Relaxed structures from a DFT study of these cases:
- the reaction Hf(OtBu)4 → Hf(OtBu)3* + OtBu* (Hf(OtBu)4 = tetrakis(tert-butoxo)hafnium) on bare Ru(0001)
- the reaction Hf(OtBu)4 → C16H35HfO4* + H* (by C-H scission; Hf(OtBu)4 = tetrakis(tert-butoxo)hafnium) on bare Ru(0001)
- tetrakis(tert-butoxo)hafnium adsorbed on bare Ru(0001)

They can include metastable forms and reference structures, such as a clean host or a free molecule. Learned potentials proposed many of the starting structures, and made any amorphous part.

A slab (C16H36HfO4Ru100), relaxed in r2SCAN+rVV10 with the first 50 atoms held:
157
Lattice="13.485 0 0 -6.7425 11.6784 0 0 0 30" pbc="T T F"
Ru 0 1.557 6
Ru 2.697 1.557 6
Ru 5.394 1.557 6
Ru 8.091 1.557 6
Ru 10.788 1.557 6
Ru -1.348 3.893 6
Ru 1.348 3.893 6
Ru 4.045 3.893 6
Ru 6.742 3.893 6
Ru 9.44 3.893 6
Ru -2.697 6.228 6
Ru 0 6.228 6
Ru 2.697 6.228 6
Ru 5.394 6.228 6
Ru 8.091 6.228 6
Ru -4.045 8.564 6
Ru -1.348 8.564 6
Ru 1.348 8.564 6
Ru 4.045 8.564 6
Ru 6.742 8.564 6
Ru -5.394 10.9 6
Ru -2.697 10.9 6
Ru 0 10.9 6
Ru 2.697 10.9 6
Ru 5.394 10.9 6
Ru 1.348 0.779 8.126
Ru 4.045 0.779 8.126
Ru 6.742 0.779 8.126
Ru 9.44 0.779 8.126
Ru 12.136 0.779 8.126
Ru 0 3.114 8.126
Ru 2.697 3.114 8.126
Ru 5.394 3.114 8.126
Ru 8.091 3.114 8.126
Ru 10.788 3.114 8.126
Ru -1.348 5.45 8.126
Ru 1.348 5.45 8.126
Ru 4.045 5.45 8.126
Ru 6.742 5.45 8.126
Ru 9.44 5.45 8.126
Ru -2.697 7.786 8.126
Ru 0 7.786 8.126
Ru 2.697 7.786 8.126
Ru 5.394 7.786 8.126
Ru 8.091 7.786 8.126
Ru -4.045 10.121 8.126
Ru -1.348 10.121 8.126
Ru 1.348 10.121 8.126
Ru 4.045 10.121 8.126
Ru 6.742 10.121 8.126
Ru 2.699 1.556 10.249
Ru 5.388 1.551 10.245
Ru 6.744 3.884 10.226
Ru 8.09 6.229 10.249
Ru -4.037 8.566 10.226
Ru -2.694 10.908 10.245
Ru -0.002 1.561 10.25
Ru 8.093 1.553 10.252
Ru 10.788 1.555 10.254
Ru -1.348 3.893 10.261
Ru 1.344 3.893 10.25
Ru 4.042 3.893 10.255
Ru 9.434 3.903 10.265
Ru -2.709 6.228 10.265
Ru 0.002 6.23 10.254
Ru 2.69 6.226 10.253
Ru 5.395 6.238 10.251
Ru -1.344 8.564 10.252
Ru 1.348 8.564 10.26
Ru 4.053 8.56 10.265
Ru 6.735 8.558 10.251
Ru -5.396 10.902 10.255
Ru 0.002 10.899 10.256
Ru 2.696 10.901 10.26
Ru 5.393 10.908 10.253
Ru 1.342 0.783 12.304
Ru 4.046 0.778 12.302
Ru 6.744 0.781 12.304
Ru 9.428 0.77 12.296
Ru 12.15 0.789 12.298
Ru 0.024 3.101 12.299
Ru 2.69 3.117 12.304
Ru 5.393 3.114 12.296
Ru 8.058 3.101 12.289
Ru 10.781 3.087 12.313
Ru 1.346 5.433 12.298
Ru 4.049 5.409 12.292
Ru 6.713 5.414 12.274
Ru -1.328 5.469 12.313
Ru -2.702 7.821 12.289
Ru 0.002 7.8 12.296
Ru 2.675 7.769 12.311
Ru 8.108 7.829 12.273
Ru -4.046 10.122 12.295
Ru -1.35 10.119 12.304
Ru 1.316 10.14 12.301
Ru 4.049 10.149 12.311
Ru 6.781 10.138 12.292
Ru 9.405 5.47 12.394
Ru 5.43 7.765 12.391
H 11.006 3.255 14.339
H -1.359 5.191 14.338
H 2.685 8.06 14.329
H 3.802 9.997 14.329
O 9.257 5.557 14.538
O 5.553 7.696 14.542
Hf 7.403 6.629 14.872
H 6.701 2.806 15.064
H 9.363 3.031 15.059
H 4.454 4.093 15.058
H 3.311 6.526 15.057
H -1.987 6.727 15.058
H -3.125 9.151 15.061
H 5.444 10.222 15.054
H -5.363 10.452 15.06
C 10.342 3.486 15.205
C -1.891 5.652 15.204
C 3.215 7.601 15.199
C 4.465 9.768 15.197
C 10.237 4.991 15.43
C 4.57 8.264 15.427
H 10.845 2.991 16.041
O 6.616 5.262 15.965
H -1.211 5.464 16.04
H 2.531 7.792 16.03
O 8.193 7.993 15.965
H 3.958 10.266 16.028
C 6.683 2.874 16.157
C 4.518 4.119 16.152
C -3.191 9.132 16.154
C -5.353 10.382 16.153
H 6.161 1.995 16.542
H 7.71 2.853 16.526
H 4.017 3.231 16.542
H 3.983 5 16.512
H -2.658 8.253 16.522
H -2.691 10.023 16.539
H 7.102 10.402 16.513
H -4.835 11.26 16.544
C 5.978 4.155 16.59
C -4.652 9.1 16.59
C 9.79 5.251 16.868
C 5.013 8.009 16.868
H 8.818 4.794 17.049
H 9.703 6.321 17.049
H 5.984 8.467 17.05
H 5.102 6.939 17.051
H 10.514 4.831 17.569
H 4.287 8.429 17.565
C 6.074 4.329 18.105
C -4.752 8.929 18.105
H 7.117 4.373 18.424
H 5.58 5.249 18.421
H -4.266 8.005 18.422
H 7.689 8.894 18.422
H 5.594 3.49 18.613
H -4.267 9.765 18.613

A slab (C16H36HfO4Ru100), relaxed in r2SCAN+rVV10 with the first 50 atoms held:
157
Lattice="13.485 0 0 -6.7425 11.6784 0 0 0 30" pbc="T T F"
Ru 0 1.557 6
Ru 2.697 1.557 6
Ru 5.394 1.557 6
Ru 8.091 1.557 6
Ru 10.788 1.557 6
Ru -1.348 3.893 6
Ru 1.348 3.893 6
Ru 4.045 3.893 6
Ru 6.742 3.893 6
Ru 9.44 3.893 6
Ru -2.697 6.228 6
Ru 0 6.228 6
Ru 2.697 6.228 6
Ru 5.394 6.228 6
Ru 8.091 6.228 6
Ru -4.045 8.564 6
Ru -1.348 8.564 6
Ru 1.348 8.564 6
Ru 4.045 8.564 6
Ru 6.742 8.564 6
Ru -5.394 10.9 6
Ru -2.697 10.9 6
Ru 0 10.9 6
Ru 2.697 10.9 6
Ru 5.394 10.9 6
Ru 1.348 0.779 8.126
Ru 4.045 0.779 8.126
Ru 6.742 0.779 8.126
Ru 9.44 0.779 8.126
Ru 12.136 0.779 8.126
Ru 0 3.114 8.126
Ru 2.697 3.114 8.126
Ru 5.394 3.114 8.126
Ru 8.091 3.114 8.126
Ru 10.788 3.114 8.126
Ru -1.348 5.45 8.126
Ru 1.348 5.45 8.126
Ru 4.045 5.45 8.126
Ru 6.742 5.45 8.126
Ru 9.44 5.45 8.126
Ru -2.697 7.786 8.126
Ru 0 7.786 8.126
Ru 2.697 7.786 8.126
Ru 5.394 7.786 8.126
Ru 8.091 7.786 8.126
Ru -4.045 10.121 8.126
Ru -1.348 10.121 8.126
Ru 1.348 10.121 8.126
Ru 4.045 10.121 8.126
Ru 6.742 10.121 8.126
Ru -0.011 1.549 10.249
Ru 2.709 1.562 10.209
Ru 4.053 3.896 10.246
Ru -0.002 6.229 10.214
Ru -4.049 8.567 10.25
Ru -0.001 10.906 10.242
Ru 5.401 1.558 10.25
Ru 8.088 1.555 10.251
Ru 10.785 1.554 10.257
Ru -1.356 3.898 10.269
Ru 1.354 3.892 10.265
Ru 6.744 3.893 10.256
Ru 9.436 3.894 10.254
Ru -2.695 6.217 10.254
Ru 2.698 6.218 10.253
Ru 5.391 6.225 10.255
Ru 8.094 6.228 10.256
Ru -1.34 8.569 10.256
Ru 1.339 8.568 10.255
Ru 4.05 8.57 10.253
Ru 6.741 8.561 10.252
Ru -5.401 10.888 10.253
Ru -2.701 10.901 10.256
Ru 2.7 10.898 10.256
Ru 5.403 10.905 10.289
Ru 1.4 0.807 12.287
Ru 4.045 0.776 12.297
Ru 6.738 0.781 12.305
Ru 9.403 0.757 12.291
Ru 0.033 3.084 12.294
Ru 2.699 3.12 12.298
Ru 5.398 3.113 12.304
Ru 8.061 3.119 12.296
Ru 10.772 3.14 12.311
Ru 1.361 5.447 12.331
Ru 4.036 5.432 12.302
Ru 6.744 5.429 12.294
Ru -1.35 5.458 12.333
Ru 9.444 5.456 12.297
Ru -2.734 7.811 12.286
Ru -0.002 7.802 12.322
Ru 2.729 7.811 12.284
Ru 5.371 7.755 12.306
Ru 8.117 7.756 12.298
Ru -4.002 10.13 12.307
Ru -1.348 10.12 12.303
Ru 1.34 10.122 12.3
Ru 4.003 10.112 12.295
Ru 12.099 0.809 12.388
Ru 6.744 10.068 12.381
O 0.034 6.273 13.804
H 10.035 2.646 14.352
H 5.662 7.485 14.454
H 8.099 7.555 14.569
Hf 0.566 0.254 14.665
O 12.24 1.095 14.688
O 6.855 9.99 14.655
H 9.71 0.247 14.837
H 11.398 3.562 15.088
H 3.724 2.265 15.201
H 2.086 7.181 15.188
H 0.792 8.394 15.232
C 10.641 2.797 15.268
C 0.099 6.348 15.261
H -1.602 7.667 15.325
H 4.658 8.73 15.266
H -0.102 4.202 15.356
H 1.566 4.778 15.378
H -2.018 5.949 15.429
C 5.541 8.098 15.369
H -2.569 11.463 15.375
C 8.046 8.084 15.536
C 1.11 7.424 15.622
H -4.545 8.704 15.631
C 6.786 8.925 15.631
C 11.272 1.482 15.687
C 0.557 4.983 15.744
C -1.295 6.705 15.747
C 10.225 0.387 15.796
H 9.94 3.168 16.02
O 1.785 0.694 16.073
H 3.946 11.112 16.061
H 5.376 7.376 16.174
C 3.548 2.296 16.28
H 8.057 7.309 16.306
H 9.475 0.639 16.549
H 2.835 3.096 16.491
C -2.76 11.512 16.452
H 1.216 7.493 16.707
C 3.002 0.96 16.764
H 4.494 2.53 16.774
H 0.554 4.941 16.836
H -1.311 6.777 16.837
H -3.17 10.551 16.775
H -0.689 2.429 16.902
C 12.022 1.665 17.004
C 6.691 9.574 17.01
H -1.809 11.672 16.963
H 5.772 10.158 17.093
H 7.547 10.23 17.187
H 12.499 0.734 17.32
H 11.332 1.974 17.792
H 6.676 8.808 17.787
C 2.681 1.009 18.254
H 1.941 1.787 18.452
H 2.276 0.052 18.589
H 3.579 1.226 18.835

A slab (C16H36HfO4Ru100), relaxed in r2SCAN+rVV10 with the first 50 atoms held:
157
Lattice="13.485 0 0 -6.7425 11.6784 0 0 0 30" pbc="T T F"
Ru 0 1.557 6
Ru 2.697 1.557 6
Ru 5.394 1.557 6
Ru 8.091 1.557 6
Ru 10.788 1.557 6
Ru -1.348 3.893 6
Ru 1.348 3.893 6
Ru 4.045 3.893 6
Ru 6.742 3.893 6
Ru 9.44 3.893 6
Ru -2.697 6.228 6
Ru 0 6.228 6
Ru 2.697 6.228 6
Ru 5.394 6.228 6
Ru 8.091 6.228 6
Ru -4.045 8.564 6
Ru -1.348 8.564 6
Ru 1.348 8.564 6
Ru 4.045 8.564 6
Ru 6.742 8.564 6
Ru -5.394 10.9 6
Ru -2.697 10.9 6
Ru 0 10.9 6
Ru 2.697 10.9 6
Ru 5.394 10.9 6
Ru 1.348 0.779 8.126
Ru 4.045 0.779 8.126
Ru 6.742 0.779 8.126
Ru 9.44 0.779 8.126
Ru 12.136 0.779 8.126
Ru 0 3.114 8.126
Ru 2.697 3.114 8.126
Ru 5.394 3.114 8.126
Ru 8.091 3.114 8.126
Ru 10.788 3.114 8.126
Ru -1.348 5.45 8.126
Ru 1.348 5.45 8.126
Ru 4.045 5.45 8.126
Ru 6.742 5.45 8.126
Ru 9.44 5.45 8.126
Ru -2.697 7.786 8.126
Ru 0 7.786 8.126
Ru 2.697 7.786 8.126
Ru 5.394 7.786 8.126
Ru 8.091 7.786 8.126
Ru -4.045 10.121 8.126
Ru -1.348 10.121 8.126
Ru 1.348 10.121 8.126
Ru 4.045 10.121 8.126
Ru 6.742 10.121 8.126
Ru 0.006 1.542 10.25
Ru 1.349 3.896 10.242
Ru 4.05 3.902 10.243
Ru -2.703 6.225 10.246
Ru -0.01 6.236 10.22
Ru 5.399 6.242 10.229
Ru 8.097 6.225 10.244
Ru 6.74 8.566 10.25
Ru -5.396 10.895 10.221
Ru 2.69 1.562 10.259
Ru 5.399 1.554 10.259
Ru 8.087 1.554 10.25
Ru 10.785 1.561 10.254
Ru -1.353 3.897 10.263
Ru 6.744 3.892 10.255
Ru 9.441 3.896 10.255
Ru 2.699 6.23 10.25
Ru -4.045 8.565 10.26
Ru -1.352 8.573 10.259
Ru 1.354 8.559 10.268
Ru 4.038 8.555 10.262
Ru -2.698 10.899 10.264
Ru 0.001 10.907 10.254
Ru 2.692 10.9 10.259
Ru 5.399 10.899 10.255
Ru 1.322 0.824 12.339
Ru 4.049 0.778 12.312
Ru 6.744 0.794 12.304
Ru 9.436 0.804 12.298
Ru 12.095 0.765 12.287
Ru -0.006 3.085 12.327
Ru 5.429 3.14 12.295
Ru 8.095 3.11 12.305
Ru 10.768 3.11 12.301
Ru 2.709 3.186 12.335
Ru -1.346 5.464 12.301
Ru 1.303 5.463 12.255
Ru 4.095 5.453 12.278
Ru 6.742 5.455 12.295
Ru 9.43 5.454 12.303
Ru -2.701 7.772 12.323
Ru -0.019 7.763 12.292
Ru 5.424 7.782 12.293
Ru 8.076 7.781 12.301
Ru -4.07 10.113 12.312
Ru -1.35 10.135 12.319
Ru 1.325 10.133 12.316
Ru 4.071 10.132 12.301
Ru 6.759 10.115 12.287
Ru 2.693 7.753 12.396
H -2.711 9.352 13.39
H 3.987 1.317 14.291
C 0.919 1.704 14.253
H 0.207 2.592 14.298
H 1.763 10.297 14.323
H 4.042 10.097 14.389
O 2.621 3.371 14.466
O 2.634 7.601 14.551
H 0.357 0.926 14.788
H -1.429 4.754 14.821
Hf 2.504 5.485 14.866
H 2.867 0.102 15.037
H 5.92 3.846 14.968
C 3.255 1.118 15.109
C 2.136 2.168 15.077
H -0.94 7.233 15.115
H 0.618 9.138 15.113
H 6.368 6.337 15.183
H 4.88 8.73 15.19
C 1.562 9.668 15.224
C 4.053 9.435 15.282
C 2.725 8.713 15.465
C -1.367 4.636 15.911
O 0.875 5.504 15.879
H 3.863 1.202 16.013
O 4.052 5.408 15.991
H 1.469 10.402 16.029
H -1.051 3.612 16.117
C 5.804 3.783 16.057
H 4.248 10.116 16.115
C -0.927 7.062 16.197
H 5.095 2.985 16.28
H -2.37 4.776 16.318
C 6.276 6.232 16.269
C 1.734 2.459 16.522
H 6.775 3.524 16.485
C -0.4 5.662 16.494
H 0.891 3.143 16.557
C 5.297 5.111 16.604
H -1.949 7.173 16.566
H 7.266 6.018 16.678
H 5.93 7.183 16.681
H -0.309 7.826 16.67
C 2.664 8.176 16.897
H 1.463 1.529 17.026
H 1.764 7.582 17.047
H 2.571 2.914 17.059
H 3.527 7.543 17.098
H 2.659 9.005 17.607
C -0.237 5.458 17.999
C 5.072 5.02 18.112
H 0.134 4.455 18.215
H 4.348 4.235 18.338
H 0.473 6.181 18.405
H -1.194 5.589 18.507
H 4.687 5.965 18.498
H 6.006 4.79 18.628
